Relaxed structures from a DFT study of these cases:
- an S vacancy with added 2 F near the interface of amorphous SiO2 on monolayer MoS2
- an S vacancy near the interface of amorphous SiO2 on monolayer MoS2

They can include metastable forms and reference structures, such as a clean host or a free molecule. Learned potentials proposed many of the starting structures, and made any amorphous part.

A periodic cell (F2H8Mo16O86S31Si41), relaxed in r2SCAN+rVV10:
184
Lattice="12.6898 0 0 0 10.9897 0 0 0 22.2049" pbc="T T T"
S 7.18 0.022 1.522
S 10.383 0.03 1.506
S 8.771 2.79 1.485
S 11.965 2.788 1.501
S 7.137 5.503 1.543
S 0.867 5.585 1.537
S 10.354 5.557 1.491
S 8.768 8.281 1.507
S 11.951 8.323 1.538
S 0.877 0.096 1.602
S 5.556 2.751 1.647
S 3.969 5.511 1.619
S 5.577 8.247 1.557
S 2.457 8.328 1.627
S 4.032 0.09 1.67
S 2.53 2.753 1.794
Mo 10.349 1.881 3.046
Mo 11.926 4.652 3.049
Mo 0.766 1.936 3.142
Mo 7.246 1.862 3.085
Mo 8.779 4.617 3.054
Mo 7.201 7.347 3.078
Mo 0.817 7.41 3.115
Mo 10.355 7.382 3.064
Mo 5.637 10.061 3.123
Mo 8.785 10.103 3.06
Mo 11.957 10.145 3.107
Mo 5.598 4.605 3.166
Mo 2.337 4.678 3.167
Mo 4.017 7.341 3.159
Mo 2.443 10.142 3.197
Mo 4.14 1.813 3.381
F 1.769 3.17 4.456
S 7.242 0.02 4.645
S 10.34 0.051 4.61
S 8.817 2.797 4.623
S 11.845 2.837 4.617
S 10.346 5.548 4.608
S 8.781 8.28 4.625
S 0.832 0.112 4.705
S 5.831 2.799 4.721
S 3.981 5.492 4.72
S 7.231 5.537 4.654
S 0.745 5.616 4.671
S 5.651 8.225 4.669
S 2.412 8.275 4.71
S 11.91 8.316 4.655
S 4.119 10.863 4.74
F 3.481 2.22 5.24
O 11.104 1.396 7.122
H 4.787 8.566 7.078
H 11.822 6.731 7.246
H 10.808 0.556 7.487
O 4.578 9.422 7.46
O 10.972 3.984 7.671
H 10.221 8.338 7.694
O 9.683 9.148 7.738
O 11.024 6.663 7.782
O 0.622 2.745 7.913
Si 11.684 2.581 8.048
O 7.179 9.848 8.004
Si 5.646 10.07 8.487
O 5.247 0.635 8.643
Si 10.834 5.281 8.638
Si 8.41 9.078 8.732
O 3.094 2.156 8.854
O 8.001 7.557 9.105
Si 1.543 2.345 9.198
O 9.339 5.317 9.239
O 5.521 3.102 9.431
Si 4.554 1.817 9.482
O 6.618 5.393 9.475
O 11.383 2.258 9.629
O 12.003 5.162 9.748
O 0.916 0.929 9.761
Si 8.031 6.11 9.792
O 5.583 9.357 9.937
O 8.737 9.815 10.13
O 4.049 5.092 10.243
Si 5.54 4.482 10.264
O 1.31 3.479 10.356
O 1.664 6.075 10.434
O 11.192 10.754 10.412
Si 12.136 1.079 10.457
Si 0.59 4.89 10.695
O 3.762 7.617 10.657
Si 3.16 6.183 11.025
Si 9.695 10.694 11.05
O 9.11 1.226 11.133
O 4.407 1.502 11.065
Si 4.549 8.931 11.085
O 3.449 10.096 11.319
O 8.109 6.071 11.411
O 5.874 4.346 11.853
O 12.43 1.48 12.002
O 10.557 5.967 11.992
Si 3.741 0.485 12.123
O 9.133 3.656 12.186
O 0.189 5.001 12.28
O 6.974 2.119 12.408
Si 8.598 2.135 12.374
Si 9.14 5.28 12.365
O 5.433 8.714 12.432
O 0.727 10.079 12.501
O 3.145 5.969 12.643
O 9.729 10.087 12.559
O 2.363 1.137 12.651
O 12.516 7.613 12.742
Si 0.834 0.67 12.88
Si 11.883 6.134 12.9
Si 6.057 3.285 13.051
O 4.775 0.09 13.315
Si 0.686 8.774 13.451
O 7.301 10.318 13.535
Si 5.773 9.823 13.573
O 9.06 1.332 13.726
O 4.651 2.779 13.686
O 2.207 8.229 13.672
Si 8.852 10.698 13.795
O 8.868 5.594 13.917
Si 2.781 6.746 14.016
O 6.874 3.898 14.321
O 0.45 0.878 14.427
O 11.409 5.995 14.448
O 1.597 6.013 14.877
O 4.135 6.851 14.914
O 0.055 9.278 14.874
O 5.514 9.14 15.004
Si 9.904 6.042 15.069
Si 4.053 2.846 15.197
O 2.805 3.836 15.194
O 9.357 10.09 15.187
O 9.327 7.478 15.534
Si 0.272 10.732 15.568
O 3.562 1.397 15.71
Si 6.758 3.675 15.923
Si 4.801 7.974 15.866
Si 1.796 4.821 15.965
O 5.181 3.429 16.217
O 9.919 5 16.304
Si 9.247 8.906 16.277
O 7.59 2.355 16.397
O 0.498 3.95 16.445
O 1.63 10.703 16.44
O 11.753 0.22 16.483
O 7.359 4.919 16.781
O 3.641 8.675 16.752
Si 2.67 0.843 16.94
O 5.919 7.401 16.912
O 7.86 9.137 17.11
O 10.527 8.924 17.247
O 2.445 5.441 17.322
Si 8.834 4.919 17.503
O 9.599 1.125 17.574
O 1.881 2.055 17.657
Si 11.155 0.84 17.842
Si 8.352 2.105 17.82
Si 0.605 3.055 17.822
O 3.639 0.096 17.992
Si 6.665 8.414 17.961
Si 3.847 9.484 18.145
O 11.968 2.207 18.178
O 8.937 3.537 18.335
O 9.14 6.167 18.455
O 5.441 9.346 18.538
O 12.666 8.527 18.739
Si 11.148 9.098 18.728
H 6.769 0.802 18.764
O 7.338 1.553 18.95
Si 2.112 5.255 18.916
O 0.972 4.085 19.018
O 11.249 10.705 19.019
O 2.717 8.92 19.152
O 7.394 7.825 19.279
H 3.952 4.111 19.478
O 1.549 6.612 19.552
Si 8.874 7.235 19.643
Si 1.318 8.207 19.61
O 3.452 4.886 19.742
O 10.095 8.315 19.7
O 8.837 6.548 21.098
O 0.948 8.726 21.09
H 8.048 6.069 21.37
H 1.631 8.687 21.771

A periodic cell (F2H8Mo16O86S31Si41), relaxed in r2SCAN+rVV10:
184
Lattice="12.6898 0 0 0 10.9897 0 0 0 22.2049" pbc="T T T"
S 8.789 2.798 1.431
S 7.206 5.559 1.444
S 7.169 0.046 1.457
S 10.368 0.024 1.464
S 3.986 0.109 1.543
S 5.596 2.798 1.452
S 10.421 5.519 1.484
S 4.004 5.586 1.483
S 11.966 8.248 1.508
S 5.598 8.339 1.475
S 8.794 8.293 1.456
S 0.828 0.088 1.61
S 12 2.759 1.578
S 0.9 5.528 1.554
S 2.426 8.333 1.569
S 2.335 2.76 1.736
Mo 7.21 1.894 2.996
Mo 10.315 1.868 3.027
Mo 8.79 4.625 3.001
Mo 5.632 4.655 3.003
Mo 7.204 7.393 3.002
Mo 10.356 7.353 3.034
Mo 8.761 10.114 3.01
Mo 4.102 1.948 3.085
Mo 11.96 4.621 3.096
Mo 2.529 4.687 3.108
Mo 0.851 7.353 3.101
Mo 4.051 7.412 3.057
Mo 2.424 10.147 3.137
Mo 11.912 10.061 3.065
Mo 5.593 10.162 3.053
Mo 0.728 1.814 3.315
F 3.101 3.184 4.4
S 10.306 0.021 4.578
S 4.024 0.129 4.64
S 7.2 0.073 4.576
S 5.715 2.837 4.585
S 8.752 2.805 4.57
S 11.739 2.822 4.637
S 10.332 5.54 4.6
S 4.117 5.622 4.613
S 7.215 5.56 4.555
S 11.911 8.236 4.629
S 5.649 8.321 4.582
S 8.765 8.29 4.574
S 0.881 5.503 4.661
S 2.457 8.283 4.652
S 0.74 10.858 4.685
F 1.397 2.21 5.16
H 4.839 8.775 6.842
O 11.152 1.356 7.133
H 11.867 6.714 7.324
O 4.608 9.569 7.334
H 10.819 0.534 7.508
O 10.968 3.951 7.688
H 10.232 8.337 7.716
O 11.044 6.634 7.817
O 9.696 9.147 7.755
O 0.631 2.75 7.965
O 7.192 9.853 8.006
Si 11.697 2.556 8.065
Si 5.649 10.087 8.455
O 5.289 0.648 8.722
Si 10.833 5.246 8.661
Si 8.415 9.077 8.741
O 3.1 2.13 8.897
O 8.018 7.553 9.107
Si 1.547 2.324 9.24
O 9.331 5.297 9.247
Si 4.566 1.83 9.533
O 5.509 3.13 9.452
O 6.613 5.409 9.496
O 11.376 2.225 9.642
O 0.915 0.902 9.785
O 11.988 5.104 9.783
Si 8.035 6.109 9.801
O 5.511 9.264 9.837
O 8.722 9.812 10.145
Si 5.535 4.506 10.292
O 4.05 5.129 10.268
O 1.314 3.444 10.412
O 11.185 10.729 10.427
Si 12.131 1.052 10.473
O 1.637 6.043 10.459
Si 0.576 4.851 10.733
O 3.665 7.645 10.719
O 9.108 1.22 11.147
O 4.427 1.551 11.123
Si 3.127 6.183 11.059
Si 4.522 8.94 11.055
Si 9.687 10.686 11.064
O 3.471 10.147 11.287
O 8.117 6.074 11.42
O 5.866 4.358 11.88
O 12.42 1.455 12.019
O 10.562 5.977 12.01
Si 3.748 0.505 12.146
O 9.144 3.657 12.192
O 0.177 4.976 12.318
O 6.979 2.131 12.422
Si 8.603 2.139 12.385
Si 9.147 5.282 12.373
O 5.452 8.746 12.375
O 0.747 10.067 12.522
O 9.726 10.082 12.574
O 2.36 1.144 12.664
O 3.12 5.947 12.673
O 12.539 7.6 12.765
Si 0.837 0.661 12.896
Si 11.886 6.129 12.924
Si 6.055 3.289 13.072
O 4.758 0.075 13.345
Si 0.7 8.766 13.476
O 7.296 10.338 13.525
Si 5.778 9.816 13.554
O 9.065 1.335 13.738
O 4.652 2.776 13.714
O 2.221 8.222 13.706
Si 8.848 10.702 13.803
O 8.865 5.591 13.924
Si 2.777 6.732 14.047
O 6.872 3.895 14.345
O 0.459 0.872 14.443
O 11.403 6.001 14.47
O 1.591 6.013 14.917
O 4.139 6.825 14.935
O 0.062 9.274 14.894
O 5.55 9.086 14.967
Si 9.895 6.039 15.081
Si 4.054 2.843 15.225
O 2.815 3.847 15.234
O 9.338 10.087 15.197
O 9.31 7.471 15.549
Si 0.27 10.731 15.587
O 3.548 1.396 15.731
Si 6.761 3.664 15.946
Si 4.82 7.96 15.862
Si 1.797 4.823 16.004
O 5.187 3.41 16.247
O 9.912 4.987 16.307
Si 9.237 8.902 16.286
O 7.6 2.348 16.417
O 11.74 0.225 16.485
O 0.502 3.943 16.477
O 1.616 10.708 16.477
O 3.668 8.699 16.728
O 7.356 4.91 16.806
O 5.924 7.393 16.925
Si 2.666 0.842 16.968
O 7.857 9.135 17.13
O 10.524 8.924 17.245
O 2.434 5.446 17.365
Si 8.836 4.912 17.515
O 9.597 1.114 17.611
O 1.888 2.056 17.696
Si 8.356 2.102 17.845
Si 11.158 0.832 17.858
Si 0.606 3.05 17.855
O 3.642 0.091 18.011
Si 6.668 8.403 17.98
Si 3.855 9.477 18.14
O 11.97 2.197 18.199
O 8.945 3.535 18.354
O 9.151 6.168 18.452
O 5.442 9.332 18.555
O 12.669 8.5 18.71
Si 11.156 9.086 18.722
H 6.769 0.808 18.792
O 7.335 1.563 18.974
Si 2.101 5.252 18.959
O 11.271 10.689 19.024
O 0.961 4.081 19.053
O 2.72 8.888 19.126
O 7.401 7.813 19.295
H 3.946 4.11 19.505
O 1.538 6.606 19.604
Si 8.887 7.227 19.647
Si 1.313 8.204 19.601
O 10.105 8.311 19.701
O 3.441 4.877 19.783
O 8.873 6.53 21.096
O 0.931 8.786 21.055
H 8.09 6.047 21.379
H 1.602 8.749 21.748

A periodic cell (F2H8Mo16O86S31Si41, charge +1, net moment 1 μB), relaxed in r2SCAN+rVV10:
184
Lattice="12.6898 0 0 0 10.9897 0 0 0 22.2049" pbc="T T T"
S 10.464 0.026 1.523
S 8.855 2.786 1.508
S 12.039 2.784 1.518
S 10.432 5.557 1.502
S 8.852 8.282 1.52
S 12.035 8.322 1.548
S 7.26 0.021 1.55
S 0.964 0.091 1.617
S 4.06 5.511 1.636
S 7.227 5.505 1.563
S 0.945 5.587 1.552
S 5.663 8.246 1.579
S 2.543 8.316 1.642
S 4.118 0.081 1.714
S 5.647 2.751 1.688
S 2.6 2.758 1.813
Mo 7.338 1.86 3.113
Mo 10.432 1.873 3.065
Mo 8.865 4.618 3.073
Mo 12.009 4.648 3.061
Mo 7.287 7.348 3.094
Mo 0.897 7.409 3.128
Mo 10.438 7.381 3.076
Mo 8.868 10.103 3.079
Mo 12.044 10.143 3.121
Mo 0.84 1.933 3.155
Mo 5.695 4.61 3.187
Mo 2.419 4.682 3.177
Mo 4.103 7.336 3.181
Mo 2.527 10.122 3.217
Mo 5.723 10.052 3.152
Mo 4.202 1.828 3.416
F 1.874 3.156 4.461
S 10.426 0.044 4.627
S 8.911 2.798 4.648
S 11.928 2.836 4.63
S 10.433 5.551 4.624
S 8.869 8.278 4.64
S 7.331 0.017 4.676
S 0.911 0.11 4.72
S 5.931 2.817 4.736
S 4.063 5.488 4.738
S 7.325 5.544 4.674
S 0.827 5.611 4.678
S 5.741 8.217 4.697
S 2.49 8.262 4.727
S 11.992 8.315 4.669
S 4.192 10.839 4.757
F 3.599 2.201 5.26
O 11.095 1.439 7.097
O 4.519 9.393 7.449
H 10.741 0.634 7.49
H 4.477 8.432 7.465
O 10.953 4.024 7.662
H 10.158 8.317 7.682
O 9.604 9.117 7.681
O 11.063 6.71 7.847
H 11.988 6.957 7.751
O 0.6 2.779 7.907
Si 11.662 2.621 8.049
O 7.12 9.842 7.972
Si 5.592 10.066 8.473
O 5.202 0.636 8.583
Si 10.815 5.303 8.661
Si 8.351 9.073 8.709
O 3.061 2.158 8.83
O 7.942 7.558 9.1
Si 1.515 2.352 9.194
O 9.3 5.331 9.202
O 5.491 3.093 9.411
Si 4.521 1.809 9.457
O 6.586 5.383 9.464
O 11.348 2.271 9.614
O 0.874 0.932 9.728
O 11.981 5.151 9.764
Si 7.993 6.109 9.787
O 5.537 9.356 9.918
O 8.701 9.828 10.087
O 4.018 5.079 10.227
Si 5.511 4.468 10.255
Si 12.098 1.081 10.439
O 1.286 3.47 10.363
O 1.637 6.067 10.426
O 11.15 10.761 10.376
O 3.741 7.604 10.62
Si 0.57 4.882 10.714
O 4.379 1.472 11.032
Si 3.138 6.174 11.015
Si 9.655 10.697 11.024
O 9.072 1.228 11.113
Si 4.512 8.921 11.078
O 3.406 10.078 11.308
O 8.087 6.063 11.401
O 5.844 4.335 11.841
O 12.397 1.475 11.982
O 10.534 5.951 11.991
Si 3.706 0.472 12.105
O 9.101 3.649 12.177
O 0.17 4.997 12.293
O 6.943 2.112 12.404
Si 8.566 2.129 12.365
Si 9.113 5.271 12.364
O 5.403 8.705 12.416
O 0.689 10.075 12.485
O 9.691 10.077 12.526
O 2.329 1.134 12.621
O 3.127 5.973 12.63
O 12.483 7.608 12.736
Si 0.801 0.665 12.864
Si 11.855 6.129 12.907
Si 6.027 3.28 13.046
O 4.743 0.082 13.293
Si 0.655 8.772 13.44
O 7.271 10.309 13.518
Si 5.743 9.817 13.558
O 9.036 1.318 13.709
O 4.618 2.774 13.675
O 2.179 8.229 13.653
Si 8.824 10.684 13.774
O 8.84 5.587 13.914
Si 2.752 6.748 14.004
O 6.84 3.899 14.314
O 0.424 0.877 14.411
O 11.378 5.991 14.453
O 1.563 6.014 14.855
O 4.102 6.851 14.906
O 0.029 9.278 14.864
O 5.481 9.138 14.99
Si 9.872 6.033 15.072
Si 4.019 2.845 15.186
O 2.77 3.837 15.18
O 9.336 10.072 15.162
O 9.292 7.465 15.542
Si 0.242 10.734 15.555
O 3.528 1.396 15.7
Si 6.721 3.676 15.916
Si 1.759 4.823 15.945
Si 4.77 7.975 15.854
O 5.144 3.433 16.209
O 9.885 4.99 16.307
Si 9.221 8.902 16.265
O 7.55 2.354 16.389
O 0.463 3.953 16.43
O 1.594 10.707 16.436
O 11.719 0.222 16.467
O 3.61 8.677 16.742
O 7.323 4.917 16.781
Si 2.636 0.847 16.931
O 5.889 7.406 16.902
O 7.835 9.144 17.1
O 10.5 8.92 17.242
O 2.406 5.451 17.302
Si 8.797 4.909 17.502
O 9.565 1.125 17.561
O 1.849 2.062 17.648
Si 11.123 0.845 17.824
Si 8.313 2.097 17.808
Si 0.57 3.06 17.807
Si 6.637 8.422 17.946
O 3.604 0.1 17.986
Si 3.82 9.49 18.13
O 11.934 2.212 18.166
O 8.892 3.528 18.338
O 9.108 6.149 18.47
O 5.413 9.353 18.528
H 6.706 0.807 18.718
Si 11.114 9.106 18.722
O 12.629 8.527 18.768
O 7.302 1.53 18.936
Si 2.078 5.259 18.893
O 0.934 4.093 19.004
O 11.219 10.712 19.007
O 2.695 8.921 19.147
H 3.989 4.197 19.333
O 7.365 7.829 19.266
O 1.519 6.609 19.553
Si 8.844 7.242 19.63
Si 1.299 8.206 19.603
O 3.426 4.879 19.708
O 10.059 8.328 19.701
O 8.798 6.572 21.104
O 0.979 8.719 21.109
H 8.088 5.944 21.264
H 1.745 8.83 21.68

A periodic cell (F2H8Mo16O86S31Si41, charge +1, net moment 1 μB), relaxed in r2SCAN+rVV10:
184
Lattice="12.6898 0 0 0 10.9897 0 0 0 22.2049" pbc="T T T"
S 7.301 0.006 1.492
S 5.738 2.758 1.489
S 8.914 2.755 1.467
S 7.334 5.519 1.476
S 10.533 5.486 1.501
S 4.15 5.555 1.514
S 12.094 8.204 1.529
S 5.732 8.303 1.504
S 8.917 8.256 1.48
S 10.497 10.974 1.495
S 4.124 0.068 1.571
S 12.123 2.719 1.62
S 1.032 5.488 1.569
S 2.565 8.285 1.587
S 0.961 0.04 1.651
S 2.49 2.73 1.759
Mo 7.342 1.848 3.034
Mo 5.764 4.613 3.038
Mo 8.917 4.586 3.032
Mo 7.33 7.355 3.032
Mo 8.894 10.073 3.041
Mo 10.44 1.829 3.059
Mo 4.24 1.904 3.114
Mo 12.075 4.588 3.111
Mo 2.664 4.656 3.125
Mo 0.984 7.307 3.119
Mo 10.482 7.318 3.055
Mo 4.19 7.377 3.087
Mo 12.04 10.011 3.087
Mo 5.724 10.122 3.088
Mo 2.558 10.092 3.162
Mo 0.891 1.788 3.345
F 3.206 3.136 4.418
S 7.335 0.028 4.613
S 5.844 2.795 4.618
S 8.881 2.767 4.606
S 7.346 5.523 4.59
S 10.458 5.511 4.621
S 4.248 5.582 4.639
S 8.894 8.248 4.601
S 12.041 8.187 4.649
S 5.784 8.285 4.623
S 10.441 10.965 4.61
S 4.157 0.087 4.672
S 11.862 2.804 4.65
S 1.015 5.462 4.677
S 2.589 8.233 4.675
S 0.88 10.793 4.697
F 1.496 2.14 5.183
O 11.088 1.421 7.118
H 4.494 8.537 7.292
O 4.527 9.496 7.355
H 10.723 0.623 7.516
O 10.921 4.01 7.677
H 10.146 8.324 7.701
O 9.594 9.126 7.694
H 11.977 6.938 7.768
O 0.576 2.793 7.944
O 11.049 6.697 7.859
O 7.115 9.865 7.976
Si 11.642 2.613 8.067
Si 5.577 10.094 8.446
O 5.204 0.663 8.616
Si 10.79 5.292 8.674
Si 8.337 9.087 8.717
O 3.043 2.16 8.856
O 7.928 7.571 9.103
Si 1.494 2.354 9.221
O 9.273 5.335 9.21
O 5.465 3.122 9.425
Si 4.508 1.831 9.484
O 6.559 5.408 9.481
O 11.323 2.264 9.633
O 0.855 0.931 9.748
O 11.95 5.131 9.782
Si 7.972 6.124 9.795
O 5.472 9.321 9.854
O 8.678 9.837 10.101
O 3.995 5.105 10.248
Si 5.486 4.494 10.276
O 1.268 3.466 10.397
O 1.601 6.064 10.443
O 11.132 10.758 10.391
Si 12.078 1.079 10.457
Si 0.539 4.874 10.735
O 3.672 7.627 10.657
Si 3.097 6.185 11.038
Si 9.636 10.704 11.037
O 9.054 1.236 11.126
O 4.375 1.505 11.062
Si 4.48 8.938 11.058
O 3.397 10.115 11.295
O 8.071 6.079 11.409
O 5.821 4.354 11.861
O 12.374 1.473 12
O 10.517 5.975 12.002
Si 3.693 0.493 12.118
O 9.09 3.665 12.182
O 0.141 4.998 12.314
O 6.929 2.132 12.416
Si 8.553 2.144 12.374
Si 9.098 5.287 12.37
O 5.404 8.739 12.377
O 0.685 10.082 12.503
O 9.675 10.087 12.54
O 2.313 1.152 12.629
O 3.091 5.973 12.652
O 12.479 7.616 12.756
Si 0.789 0.674 12.878
Si 11.837 6.141 12.922
Si 6.008 3.294 13.062
O 4.717 0.085 13.312
Si 0.646 8.782 13.461
Si 5.733 9.827 13.544
O 7.254 10.337 13.511
O 9.024 1.334 13.719
O 4.602 2.784 13.695
O 2.17 8.239 13.678
Si 8.807 10.702 13.783
O 8.819 5.6 13.92
Si 2.733 6.754 14.027
O 6.823 3.909 14.332
O 0.421 0.889 14.427
O 11.357 6.005 14.466
O 1.545 6.03 14.888
O 4.089 6.849 14.922
O 0.018 9.292 14.882
O 5.493 9.117 14.965
Si 9.85 6.043 15.079
Si 4.002 2.856 15.207
O 2.764 3.86 15.211
O 9.308 10.085 15.172
O 9.271 7.474 15.554
Si 0.226 10.75 15.572
O 3.499 1.409 15.715
Si 6.707 3.681 15.934
Si 4.77 7.981 15.852
Si 1.747 4.84 15.976
O 5.132 3.429 16.231
O 9.863 4.991 16.306
Si 9.204 8.912 16.274
O 7.543 2.363 16.406
O 11.693 0.245 16.469
O 0.453 3.965 16.457
O 1.566 10.725 16.471
O 3.617 8.711 16.727
O 7.303 4.925 16.797
O 5.88 7.416 16.912
Si 2.617 0.862 16.955
O 7.824 9.153 17.119
O 10.49 8.934 17.241
O 2.386 5.47 17.337
Si 8.783 4.919 17.508
O 9.549 1.133 17.593
O 1.841 2.079 17.681
Si 11.11 0.857 17.837
Si 8.3 2.112 17.83
Si 0.558 3.072 17.834
O 3.594 0.113 18.002
Si 6.627 8.428 17.961
Si 3.814 9.502 18.128
O 11.922 2.221 18.185
O 8.88 3.544 18.355
O 9.102 6.168 18.46
O 5.403 9.36 18.541
H 6.695 0.824 18.744
Si 11.107 9.114 18.72
O 12.618 8.523 18.762
Si 2.058 5.272 18.927
O 7.284 1.553 18.958
O 0.913 4.107 19.033
O 11.222 10.717 19.012
O 2.687 8.914 19.131
O 7.355 7.832 19.282
H 3.965 4.202 19.364
O 1.503 6.621 19.596
Si 8.841 7.251 19.63
Si 1.287 8.22 19.603
O 3.405 4.884 19.742
O 10.049 8.343 19.701
O 8.822 6.564 21.096
O 0.971 8.779 21.095
H 8.129 5.918 21.256
H 1.743 8.896 21.657

A periodic cell (F2H8Mo16O86S31Si41, charge +2), relaxed in r2SCAN+rVV10:
184
Lattice="12.6898 0 0 0 10.9897 0 0 0 22.2049" pbc="T T T"
S 0.914 0.006 1.427
S 4.158 0.039 1.44
S 2.61 2.748 1.446
S 5.728 2.766 1.444
S 4.142 5.58 1.428
S 7.291 0.026 1.474
S 10.429 0.009 1.466
S 11.974 2.734 1.489
S 8.862 2.774 1.471
S 7.293 5.511 1.484
S 10.452 5.532 1.469
S 0.963 5.632 1.491
S 2.56 8.309 1.475
S 5.715 8.282 1.467
S 8.875 8.266 1.473
S 12.022 8.284 1.483
Mo 0.936 1.704 3.021
Mo 4.183 1.842 2.988
Mo 10.388 1.815 3.045
Mo 7.285 1.867 3.033
Mo 5.686 4.61 3.021
Mo 8.884 4.603 3.043
Mo 2.691 4.715 3.032
Mo 10.446 7.348 3.047
Mo 4.142 7.375 3.042
Mo 7.292 7.354 3.025
Mo 0.955 7.457 3.041
Mo 5.705 10.108 3.032
Mo 8.861 10.083 3.035
Mo 12.03 10.112 3.036
Mo 2.541 10.151 3.013
Mo 11.947 4.681 3.078
F 1.028 3.669 3.261
F 2.762 2.694 4.274
S 0.945 0.008 4.617
S 7.284 0.03 4.595
S 4.13 0.071 4.576
S 11.922 2.694 4.611
S 5.694 2.772 4.582
S 8.845 2.769 4.61
S 7.28 5.516 4.585
S 10.421 5.543 4.647
S 4.169 5.558 4.628
S 0.975 5.707 4.641
S 2.559 8.344 4.591
S 5.728 8.285 4.592
S 8.855 8.26 4.601
S 12.025 8.301 4.602
S 10.419 10.985 4.596
O 11.121 1.41 7.106
O 4.544 9.569 7.27
H 4.286 8.649 7.369
H 10.723 0.638 7.526
O 10.96 4.002 7.67
H 10.153 8.308 7.702
O 9.587 9.098 7.657
O 0.616 2.754 7.926
O 11.106 6.684 7.893
H 12.01 6.996 8.008
O 7.117 9.844 7.955
Si 11.675 2.602 8.068
Si 5.581 10.091 8.425
O 5.257 0.662 8.663
Si 10.81 5.271 8.692
Si 8.341 9.071 8.703
O 3.07 2.127 8.865
O 7.952 7.554 9.098
Si 1.519 2.32 9.229
O 9.282 5.31 9.195
O 5.476 3.131 9.446
Si 4.537 1.83 9.519
O 6.574 5.404 9.505
O 11.353 2.244 9.624
O 0.87 0.897 9.738
O 11.958 5.091 9.805
Si 7.993 6.111 9.803
O 5.411 9.229 9.768
O 8.684 9.839 10.072
Si 5.504 4.495 10.314
O 4.016 5.113 10.284
O 1.276 3.429 10.399
O 11.136 10.741 10.371
Si 12.097 1.049 10.455
O 1.605 6.024 10.457
O 3.621 7.627 10.716
Si 0.549 4.835 10.759
Si 4.475 8.928 11.043
Si 9.64 10.696 11.024
O 9.062 1.228 11.117
O 4.396 1.526 11.097
Si 3.091 6.165 11.078
O 3.428 10.137 11.272
O 8.109 6.074 11.413
O 5.843 4.348 11.897
O 12.392 1.437 11.997
O 10.546 5.963 12.017
Si 3.711 0.493 12.135
O 9.109 3.654 12.178
O 0.156 4.959 12.337
O 5.448 8.759 12.326
O 6.946 2.123 12.434
Si 8.57 2.134 12.375
Si 9.126 5.274 12.379
O 0.717 10.054 12.522
O 9.683 10.069 12.521
O 2.325 1.141 12.639
O 3.074 5.933 12.687
O 12.521 7.586 12.78
Si 0.806 0.649 12.889
Si 11.864 6.118 12.943
Si 6.031 3.281 13.098
O 4.725 0.066 13.329
Si 0.676 8.759 13.489
Si 5.76 9.814 13.528
O 7.274 10.342 13.506
O 9.058 1.32 13.71
O 4.621 2.784 13.741
O 2.198 8.216 13.719
Si 8.83 10.69 13.772
O 8.842 5.579 13.93
Si 2.747 6.724 14.065
O 0.434 0.872 14.435
O 6.861 3.874 14.369
O 11.379 5.989 14.485
O 1.566 6.014 14.95
O 4.119 6.807 14.937
O 5.536 9.065 14.93
O 0.04 9.279 14.905
Si 9.87 6.022 15.092
O 9.335 10.063 15.157
Si 4.042 2.841 15.263
O 2.839 3.887 15.329
O 9.282 7.449 15.572
Si 0.24 10.742 15.588
O 3.5 1.399 15.746
Si 4.81 7.953 15.841
Si 6.765 3.629 15.969
Si 1.78 4.847 16.058
O 5.201 3.35 16.288
O 9.895 4.97 16.319
Si 9.216 8.9 16.265
O 7.63 2.324 16.433
O 11.701 0.242 16.48
O 0.499 3.945 16.527
O 1.567 10.727 16.509
O 3.661 8.705 16.705
O 7.344 4.878 16.841
O 5.916 7.395 16.91
Si 2.635 0.847 16.993
O 7.841 9.153 17.112
O 10.502 8.926 17.238
O 2.368 5.512 17.433
Si 8.83 4.882 17.53
O 9.587 1.07 17.707
O 1.886 2.061 17.756
Si 11.161 0.819 17.879
Si 8.352 2.082 17.875
Si 0.597 3.049 17.898
O 3.611 0.077 18.028
Si 6.656 8.412 17.958
Si 3.839 9.465 18.122
O 11.968 2.182 18.243
O 8.951 3.512 18.385
O 9.15 6.126 18.492
O 5.422 9.319 18.556
O 12.664 8.443 18.706
Si 11.158 9.06 18.696
H 6.673 0.874 18.754
O 7.299 1.563 18.993
Si 2.065 5.26 19.019
O 11.333 10.654 19.034
O 0.931 4.083 19.11
O 2.7 8.851 19.102
O 7.407 7.824 19.273
H 4.006 4.23 19.372
Si 8.885 7.234 19.629
Si 1.309 8.18 19.607
O 10.111 8.308 19.708
O 3.424 4.856 19.811
O 1.518 6.59 19.758
O 8.834 6.558 21.111
O 0.993 8.788 21.1
H 0.639 9.683 21.073
H 8.204 5.835 21.185
